Relaxed point defects in NaMgH3 (Pnma)

Each is one defect in a periodic cell, named by the atoms that it adds and removes. Nearby atoms may have rearranged, and its site needn't be the most stable one. Unless it was free, the lattice is the bulk crystal's, which may come from another functional.

Ca in place of one Na atom (CaH48Mg16Na15, charge +1), relaxed in r2SCAN:
80
Lattice="0 0 10.6608 -5.4143 -7.603 5.3304 5.4143 -7.603 5.3304" pbc="T T T"
Mg -0.014 -0.033 2.637
H 0.151 -1.899 3.088
H 1.588 -4.113 3.752
H -1.118 -4.118 4.231
Mg -2.697 -7.6 5.332
Na 0.179 -5.703 5.288
Mg -2.697 -3.809 5.332
Mg 2.701 -3.803 5.322
Na -0.172 -1.928 5.363
H -2.851 -5.702 5.744
H 2.574 -5.701 5.745
H -4.281 -7.913 6.443
H 1.132 -7.935 6.429
H 1.134 -3.472 6.431
H -1.597 -7.922 6.91
H 3.827 -7.928 6.888
H -1.592 -3.486 6.91
H -0.119 -5.706 7.567
Na -2.869 -9.56 7.935
Mg -0.001 -11.404 8.02
Na 2.542 -9.492 7.989
Mg 0.001 -7.602 7.982
Na -2.515 -5.704 8
Na 2.843 -5.703 7.998
Mg 0.001 -3.806 7.982
Mg -0.002 -0.007 8.02
H 0.147 -9.51 8.384
H 0.14 -1.895 8.392
H 1.591 -11.707 9.084
H 1.59 -7.296 9.093
H 1.584 -4.117 9.092
H -3.922 -7.158 9.195
H -1.12 -11.729 9.56
H -1.129 -7.271 9.557
H 4.311 -7.28 9.57
H -1.132 -4.133 9.554
H -2.591 -9.496 10.213
H 2.853 -9.507 10.249
Na 0.206 -5.703 10.61
Na 0.167 -13.307 10.663
Na -0.155 -9.512 10.672
Mg -2.672 -7.621 10.664
Mg 2.695 -7.621 10.655
Mg -2.672 -3.789 10.665
Mg 2.695 -3.789 10.653
Na -0.161 -1.902 10.678
H 2.697 -5.701 11.04
H -2.921 -5.703 11.09
H 1.117 -7.903 11.75
H -4.364 -7.786 11.679
H 1.137 -11.1 11.776
H 1.123 -3.507 11.754
H -1.582 -11.081 12.219
H -1.606 -7.928 12.238
H 3.846 -7.878 12.208
H -1.603 -3.478 12.241
H -0.144 -5.706 12.884
H -0.147 -13.308 13.001
Mg -0.012 -11.373 13.296
Na -2.874 -9.521 13.316
Na 2.547 -9.455 13.268
Mg -0.001 -7.599 13.327
Mg -0.002 -3.811 13.327
Na -2.52 -5.702 13.384
Na 2.86 -5.702 13.356
H 0.16 -9.504 13.753
H -3.823 -7.299 14.421
H 1.591 -7.292 14.415
H 1.488 -11.851 14.521
H -1.105 -11.728 14.896
H -1.115 -7.29 14.897
H 4.296 -7.28 14.894
H -2.558 -9.509 15.578
H 2.819 -9.52 15.552
Ca 0.205 -13.307 15.936
Na -0.169 -9.482 16.027
Mg 2.701 -7.603 15.983
H 1.048 -11.242 17.008
H -1.563 -11.139 17.538
H -0.109 -13.312 18.194

Ca in place of one Na atom (CaH48Mg16Na15, charge -1), loosely relaxed in r2SCAN:
80
Lattice="0 0 10.6608 -5.4143 -7.603 5.3304 5.4143 -7.603 5.3304" pbc="T T T"
Mg 0.045 -3.793 2.668
Mg 0.037 -0.094 2.682
H 0.306 -1.931 3.096
H 1.61 -4.147 3.796
H -1.043 -4.009 4.3
Na 0.215 -5.704 5.274
Mg -2.659 -7.635 5.356
Mg -2.654 -3.776 5.366
Na -0.196 -1.862 5.408
H -2.754 -5.705 5.707
H 2.613 -5.7 5.762
H 1.152 -7.927 6.423
H -4.289 -7.79 6.442
H 1.153 -3.482 6.437
H 3.845 -7.957 6.935
H -1.589 -7.9 6.952
H -1.586 -3.537 6.97
H -0.079 -5.715 7.588
Na -2.784 -9.631 7.907
Mg 0.036 -7.636 7.994
Na -2.46 -5.701 7.997
Na 2.856 -5.705 7.988
Mg 0.034 -3.783 8.003
Na 2.565 -9.497 8.126
H 0.121 -9.569 8.291
H 0.123 -1.838 8.304
H 1.693 -11.563 9.117
H 1.632 -7.345 9.086
H -3.803 -7.156 9.138
H 1.615 -4.094 9.095
H -1.068 -11.678 9.642
H 4.503 -7.617 9.633
H -1.075 -7.33 9.566
H -1.076 -4.091 9.571
H 3.51 -5.692 10.091
H -2.527 -9.507 10.197
H 2.816 -9.454 10.444
Na -0.04 -9.584 10.599
Na -0.047 -1.826 10.604
Na 0.2 -13.301 10.709
Mg -2.672 -11.377 10.684
Mg -2.646 -7.656 10.669
Mg 2.694 -7.338 10.74
Na -0.049 -5.707 10.731
Mg 2.688 -4.054 10.741
Mg -2.645 -3.75 10.665
H -2.72 -5.704 11.038
H -4.305 -7.812 11.633
H 1.894 -5.697 11.573
H 1.129 -11.23 11.78
H 1.072 -8.006 11.751
H 1.086 -3.38 11.769
H 3.827 -7.723 12.241
H -1.566 -11.053 12.279
H -1.603 -7.948 12.275
H -1.596 -3.46 12.275
H -0.287 -5.704 13.038
H -0.195 -13.307 13.172
Na 2.643 -9.37 13.213
Mg 0.044 -7.612 13.325
Mg 0.042 -11.307 13.351
Na -2.868 -9.509 13.44
Na -2.563 -5.695 13.382
Na 2.921 -5.698 13.492
H 0.325 -9.465 13.747
H -3.72 -7.423 14.446
H 1.61 -11.859 14.462
H 1.618 -7.257 14.451
H -0.895 -11.378 14.977
H -1.042 -7.401 14.96
H 4.345 -7.306 14.966
H 2.902 -9.504 15.516
H -2.623 -9.562 15.724
Ca 0.243 -13.302 15.807
Mg 2.743 -7.631 16.006
Na -0.197 -9.539 16.066
H 1.109 -11.197 16.951
H -1.605 -11.26 17.586
Mg 0.067 -14.939 18.63
Mg 0.062 -11.655 18.625

Ca in place of one Na atom (CaH48Mg16Na15, charge -3), loosely relaxed in r2SCAN:
80
Lattice="0 0 10.6608 -5.4143 -7.603 5.3304 5.4143 -7.603 5.3304" pbc="T T T"
Mg -0.033 -3.73 2.684
H 0.061 -1.831 3.158
H 1.573 -4.016 3.763
H -1.076 -4.033 4.315
Mg 2.779 -7.557 5.312
Na 0.232 -5.732 5.3
Mg -2.666 -7.61 5.381
Mg -2.65 -3.747 5.395
Na -0.111 -2.012 5.502
H 2.696 -5.655 5.642
H -2.84 -5.69 5.738
H 0.93 -3.998 6.346
H 1.159 -7.779 6.429
H -4.211 -7.949 6.497
H -1.527 -7.862 6.918
H 3.851 -7.914 6.879
H -1.628 -3.605 7.018
Na -2.919 -9.523 7.785
H -0.175 -5.738 7.752
Na 2.942 -5.664 7.923
Mg 0.06 -3.829 8
Mg 0.052 -7.598 8.067
Na -2.45 -5.748 8.087
H 0.274 -9.525 8.229
Na 2.671 -9.35 8.217
H 0.093 -1.903 8.229
H 1.681 -7.308 9.14
H -3.873 -7.119 9.092
H 1.67 -4.085 9.099
H 1.691 -11.49 9.169
H 4.281 -7.087 9.371
H -1.066 -11.642 9.627
H -1.088 -7.354 9.579
H -1.017 -3.949 9.641
H -2.252 -9.473 9.758
Na 0.17 -13.289 10.496
Na -0.087 -9.521 10.545
H 2.994 -9.372 10.479
Na -0.027 -1.764 10.499
Mg -2.737 -11.168 10.715
Na -0.219 -5.781 10.725
Mg -2.926 -7.993 10.822
Mg 2.711 -4.069 10.801
Mg 2.781 -7.284 10.867
H -2.714 -5.584 10.958
H 3.85 -5.676 11.201
H 1.73 -5.647 11.371
H -3.422 -9.656 11.664
H 1.214 -10.959 11.808
H 1.055 -8.014 11.785
H 1.064 -3.286 11.814
H -1.486 -11.106 12.199
H -1.593 -7.901 12.277
H -1.672 -3.383 12.317
H 3.553 -7.713 12.564
H -0.083 -13.255 12.691
H -0.304 -5.659 13.029
Mg 0.041 -11.38 13.24
Na 2.558 -9.475 13.232
Mg 0.027 -15.155 13.29
Mg 0.006 -7.598 13.326
Na -2.655 -5.759 13.319
Na 2.908 -5.627 13.465
Na -2.698 -9.526 13.586
H 0.122 -9.493 13.838
H 1.6 -11.752 14.392
H -3.772 -7.531 14.532
H 1.541 -7.213 14.477
H -1.126 -11.741 14.757
H -1.091 -7.336 14.948
H 4.405 -7.363 14.965
H 2.819 -9.441 15.508
Ca 0.382 -13.213 15.811
H -2.491 -9.572 15.772
Mg 2.769 -11.274 16
Na -0.171 -9.442 16.109
H 1.03 -11.147 16.843
H -1.617 -11.072 17.63
Mg 0.038 -14.99 18.437
Mg 0.041 -11.559 18.631

Ca in place of one Na atom (CaH48Mg16Na15, charge -2, atomic moments summing to 0.2 μB), relaxed in r2SCAN:
80
Lattice="0 0 10.6608 -5.4143 -7.603 5.3304 5.4143 -7.603 5.3304" pbc="T T T"
Mg 0.042 -0.075 2.681
H 0.295 -1.938 3.096
H 1.595 -4.141 3.801
H -1.079 -4.03 4.254
Na 0.212 -5.682 5.265
Mg -2.665 -7.641 5.366
Mg -2.645 -3.767 5.368
Na -0.195 -1.856 5.413
H -2.754 -5.699 5.729
H 2.622 -5.693 5.76
H 1.18 -7.93 6.433
H -4.245 -7.822 6.492
H 1.199 -3.481 6.467
H -1.55 -7.907 6.918
H 3.84 -7.941 6.948
H -1.51 -3.535 6.907
H -0.067 -5.718 7.56
Na -2.801 -9.603 7.916
Mg 0.044 -7.635 7.987
Na -2.456 -5.7 8.018
Na 2.875 -5.711 7.987
Mg 0.041 -3.788 8.009
Na 2.57 -9.497 8.129
H 0.138 -9.566 8.286
H 0.121 -1.849 8.308
H 1.605 -7.339 9.133
H -3.803 -7.156 9.138
H 1.594 -4.11 9.115
H 1.651 -11.568 9.159
H -1.101 -7.325 9.528
H -1.142 -4.159 9.515
H -1.084 -11.663 9.621
H 4.506 -7.607 9.623
H 3.508 -5.695 10.081
H -2.541 -9.497 10.211
H 2.824 -9.445 10.419
Na -0.006 -9.588 10.593
Na -0.019 -1.787 10.577
Na 0.214 -13.286 10.673
Mg -2.657 -11.369 10.685
Mg -2.654 -7.644 10.679
Na -0.017 -5.713 10.699
Mg 2.709 -4.07 10.745
Mg -2.65 -3.769 10.672
Mg 2.738 -7.319 10.773
H -2.726 -5.716 11.058
H -4.315 -7.817 11.635
H 1.898 -5.691 11.598
H 1.048 -3.386 11.73
H 1.198 -11.162 11.837
H 1.089 -8.017 11.771
H -1.535 -11.025 12.258
H -1.609 -7.951 12.28
H 3.806 -7.806 12.298
H -1.619 -3.466 12.28
H -0.286 -5.708 13.009
H -0.172 -13.288 13.061
Na 2.626 -9.425 13.23
Mg 0.042 -7.612 13.324
Mg 0.036 -3.792 13.3
Mg 0.044 -11.315 13.353
Na -2.898 -9.52 13.438
Na -2.572 -5.706 13.406
Na 2.916 -5.696 13.493
H 0.305 -9.46 13.782
H 1.605 -11.843 14.465
H -3.77 -7.43 14.503
H 1.606 -7.248 14.471
H -1.067 -7.371 14.941
H -0.913 -11.385 14.967
H 4.344 -7.306 14.966
H 2.929 -9.511 15.531
H -2.622 -9.566 15.715
Ca 0.252 -13.315 15.831
Mg 2.759 -7.629 16.004
Na -0.215 -9.546 16.068
H 1.102 -11.188 16.953
H -1.636 -11.211 17.602
Mg 0.039 -14.935 18.612
Mg 0.046 -11.673 18.599

Ca in place of one Na atom (CaH48Mg16Na15, atomic moments summing to 0.2 μB), relaxed in r2SCAN:
80
Lattice="0 0 10.6608 -5.4143 -7.603 5.3304 5.4143 -7.603 5.3304" pbc="T T T"
H 0.131 -1.885 3.09
H 1.547 -4.125 3.782
H -1.155 -4.133 4.198
Mg -2.698 -7.602 5.343
Na 0.166 -5.701 5.277
Mg -2.693 -3.807 5.342
Mg 2.705 -3.797 5.329
Na -0.157 -1.903 5.378
H 2.568 -5.699 5.746
H -2.809 -5.698 5.789
H 1.169 -7.956 6.446
H -4.238 -7.945 6.48
H 1.17 -3.46 6.466
H -1.529 -7.955 6.846
H 3.837 -7.944 6.884
H -1.525 -3.464 6.863
H -0.103 -5.711 7.551
Na -2.886 -9.511 7.947
Mg -0.023 -11.411 8.006
Na 2.561 -9.505 7.993
Mg 0.017 -7.618 7.967
Na -2.5 -5.703 8.038
Na 2.869 -5.702 7.994
Mg 0.013 -3.801 7.988
H 0.177 -9.519 8.389
H 0.152 -1.895 8.422
H 1.552 -11.729 9.125
H 1.582 -7.292 9.108
H 1.566 -4.131 9.114
H -3.919 -7.152 9.172
H -1.152 -7.3 9.499
H -1.172 -4.16 9.508
H -1.149 -11.692 9.554
H 4.306 -7.237 9.55
H -2.635 -9.489 10.221
H 2.855 -9.504 10.237
Na 0.187 -13.302 10.589
Na 0.198 -5.708 10.596
Na -0.142 -9.53 10.681
Mg -2.683 -7.617 10.659
Mg 2.724 -7.61 10.661
Mg -2.681 -3.81 10.67
Na -0.144 -1.878 10.696
H -2.864 -5.719 11.073
H 2.672 -5.699 11.058
H 1.128 -7.906 11.75
H -4.336 -7.762 11.739
H 1.109 -3.506 11.746
H 1.189 -11.057 11.821
H -1.568 -11.048 12.209
H -1.581 -7.94 12.204
H 3.84 -7.921 12.233
H -1.59 -3.472 12.22
H -0.166 -13.289 12.785
H -0.141 -5.709 12.877
Mg -0.006 -15.182 13.289
Mg -0.006 -11.416 13.293
Na -2.878 -9.511 13.31
Na 2.547 -9.492 13.277
Mg -0.003 -7.607 13.318
Mg -0.01 -3.802 13.318
Mg 5.4 -7.596 13.364
Na -2.535 -5.707 13.378
Na 2.846 -5.695 13.36
H 0.151 -9.513 13.759
H 1.569 -7.286 14.435
H 1.493 -11.86 14.513
H -3.875 -7.268 14.499
H -1.101 -11.75 14.898
H -1.143 -7.281 14.864
H 4.264 -7.298 14.886
H -2.57 -9.514 15.556
H 2.812 -9.533 15.561
Ca 0.238 -13.326 15.988
Mg -2.702 -11.398 15.994
Na -0.172 -9.507 16.029
Mg 2.709 -7.607 15.988
H 1.066 -11.269 17.043
H -1.613 -11.077 17.574
H -0.244 -13.3 18.231
